Bi8TeSe3P2 (Pm)

Bi8TeSe3P2 was derived from Bi4Se2S (R-3m; itself a constructed crystal) by replacing 25% of the Se by Te in an ordered pattern, then replacing S by P.

How was it computed?
We optimised the atoms and lattice with plane-wave r2SCAN+D3(BJ) in VASP, keeping the symmetry. For comparison we relaxed it with rev-vdW-DF2 (VASP).

Computing times, on virtual CPUs of a shared Intel Xeon server
Method | k-points | One run
r2SCAN+D3(BJ) (VASP) | 8×5×3 | not given
r2SCAN+D3(BJ) (GPAW) | 8×5×3 | 13 min on 8 CPUs
rev-vdW-DF2 (VASP) | 8×5×3 | not given
mBEEF (VASP) | 8×5×3 | not given
HSE06+D3(BJ) (VASP) | 5×3×2 | not given
One run is the wall time to compute the 14-atom cell from scratch, at fixed geometry with those k-points, plus any analysis of its bands, orbitals and charges, which differs between methods.

The formation energy's elemental references include orthorhombic P. The density of states is a broadened average over interpolated bands, and can be 20% or more from the value at the Fermi level itself.

Where are the atoms?
The crystal is monoclinic (Pm). Its primitive cell in POSCAR format:
Bi8TeSe3P2
1.0
-2.1022 -3.6411 0
-6.2275 3.5954 -0.1506
1.8296 -1.0563 -13.4957
P Te Se Bi
2 1 3 8
Direct
0 0.0011 0.0044
0.5 0.5009 0.0055
0.5 0.0982 0.736
0 0.6046 0.7609
0.5 0.8957 0.2566
0 0.3973 0.247
0 0.828 0.5517
0.5 0.3626 0.5761
0 0.1636 0.439
0.5 0.6513 0.4081
0 0.6993 0.128
0.5 0.1998 0.1224
0 0.3053 0.8796
0.5 0.7923 0.8846

What does the calculation predict?
Property | r2SCAN+D3(BJ) | rev-vdW-DF2
Formation energy (eV/atom) | −0.094 | −0.090
Volume per atom (Å³) | 29.24 | 29.25
Density of states within 0.4 eV of E_F (states/eV per atom) | 0.34 | 0.45

It has no band gap in r2SCAN+D3(BJ). The tight-binding model GFN1-xTB disagrees on the volume per atom, giving 26.97 Å³.